Relaxed surfaces of GaSi2Mg6 (P-3m1)

Miller indices refer to the conventional cell with roughly a = 4.5 Å, c = 11.1 Å. A slab's termination, or an adsorbate's site, needn't be the most stable one. Unless it was free, the lattice is the bulk crystal's, which may come from another functional.

A (0001) slab (1 Ga, 6 Mg and 2 Si atoms), relaxed in r2SCAN:
9
Lattice="4.4864 0 0 -2.2432 3.8853 0 0 0 23.6218" pbc="T T F"
Mg 0 2.59 7.298
Si 2.243 1.295 7.988
Mg 0 0 8.993
Mg 2.243 1.295 10.76
Ga 0 0 11.811
Mg 0 2.59 12.862
Mg 0 0 14.629
Si 0 2.59 15.633
Mg 2.243 1.295 16.323

A (01-11) slab (3 Ga, 18 Mg and 6 Si atoms), relaxed in r2SCAN:
27
Lattice="4.4864 0 0 -2.2432 11.7991 0 0 0 23.4998" pbc="T T F"
Mg -0.001 2.681 7.347
Mg 2.243 6.573 7.345
Mg -0.001 10.431 7.354
Ga 0 0.023 8.023
Si 2.243 3.99 8.018
Si 0 7.851 8.04
Mg 2.243 1.371 8.953
Mg 0 5.268 9.012
Mg 2.243 9.159 9.024
Mg 2.242 3.94 10.798
Mg 0 7.837 10.819
Mg 2.242 11.713 10.838
Ga 2.243 1.279 11.75
Si 0 5.243 11.738
Si 2.244 9.115 11.762
Mg 0.001 2.645 12.662
Mg 2.243 6.521 12.68
Mg 0.001 10.418 12.702
Mg 2.243 1.188 14.547
Mg 0 5.199 14.476
Mg 2.244 9.09 14.487
Ga 0 2.535 15.476
Si 2.243 6.507 15.46
Si 0 10.368 15.482
Mg 2.245 3.927 16.146
Mg 0.001 7.784 16.155
Mg 2.244 11.677 16.153

A (01-12) slab (4 Ga, 24 Mg and 8 Si atoms), relaxed in r2SCAN with the first 14 atoms held:
36
Lattice="4.4864 0 0 0 13.5833 0 0 0 27.033" pbc="T T F"
Mg 2.243 1.544 11.351
Mg 0 8.287 11.385
Si 2.243 9.774 11.927
Mg 2.243 4.517 12.435
Mg 0 11.289 12.449
Si 0 6.032 12.958
Mg 0 0.679 13.534
Mg 2.243 7.519 13.5
Ga 2.243 2.223 14.036
Mg 0 3.767 14.538
Mg 2.243 10.51 14.572
Si 0 11.997 15.114
Mg 0 6.74 15.622
Mg 2.243 13.511 15.636
Mg 0 9.808 7.366
Ga 2.243 11.366 7.629
Mg 0 12.791 8.137
Mg 2.243 6.083 8.371
Si 0 7.508 8.701
Mg 2.243 9.015 9.288
Mg 0 2.389 9.376
Si 2.243 3.807 9.744
Mg 0 5.304 10.342
Mg 2.243 12.019 10.348
Ga 0 0.008 10.765
Si 2.243 8.235 16.206
Mg 2.243 2.88 16.728
Mg 0 9.774 16.729
Ga 0 4.435 17.275
Mg 2.243 5.894 17.556
Mg 0 12.707 17.759
Si 2.243 0.646 18.334
Mg 0 2.075 18.651
Mg 2.243 9.18 18.771
Si 0 10.505 19.362
Mg 2.243 11.954 19.737

A (01-13) slab (4 Ga, 24 Mg and 8 Si atoms), relaxed in r2SCAN:
36
Lattice="4.4864 0 0 -2.2432 16.1241 0 0 0 24.5983" pbc="T T F"
Mg 2.243 5.44 7.346
Si 0 6.931 7.404
Mg 2.243 8.347 7.71
Ga 0 13.332 8.219
Mg 2.243 11.796 8.25
Mg 2.243 14.847 8.465
Mg 0 2.064 9.101
Si 2.243 3.511 9.194
Mg 0 5.115 9.434
Mg 0 8.166 9.842
Si 2.243 9.762 10.04
Mg 0 11.33 10.286
Mg 0 14.504 10.752
Ga 2.243 16.117 10.886
Mg 2.243 1.595 11.176
Mg 2.243 4.75 11.646
Si 0 6.339 11.9
Mg 2.243 7.876 12.09
Mg 2.243 11.057 12.508
Si 0 12.593 12.698
Mg 2.243 14.182 12.953
Mg 0 1.213 13.423
Ga 2.243 2.816 13.713
Mg 0 4.428 13.847
Mg 0 7.603 14.312
Si 2.243 9.171 14.558
Mg 0 10.767 14.756
Mg 0 13.818 15.164
Si 2.243 15.422 15.404
Mg 2.243 0.745 15.497
Mg 2.243 4.086 16.133
Mg 2.243 7.137 16.348
Ga 0 5.601 16.38
Mg 2.243 10.585 16.888
Si 0 12.002 17.195
Mg 2.243 13.492 17.252
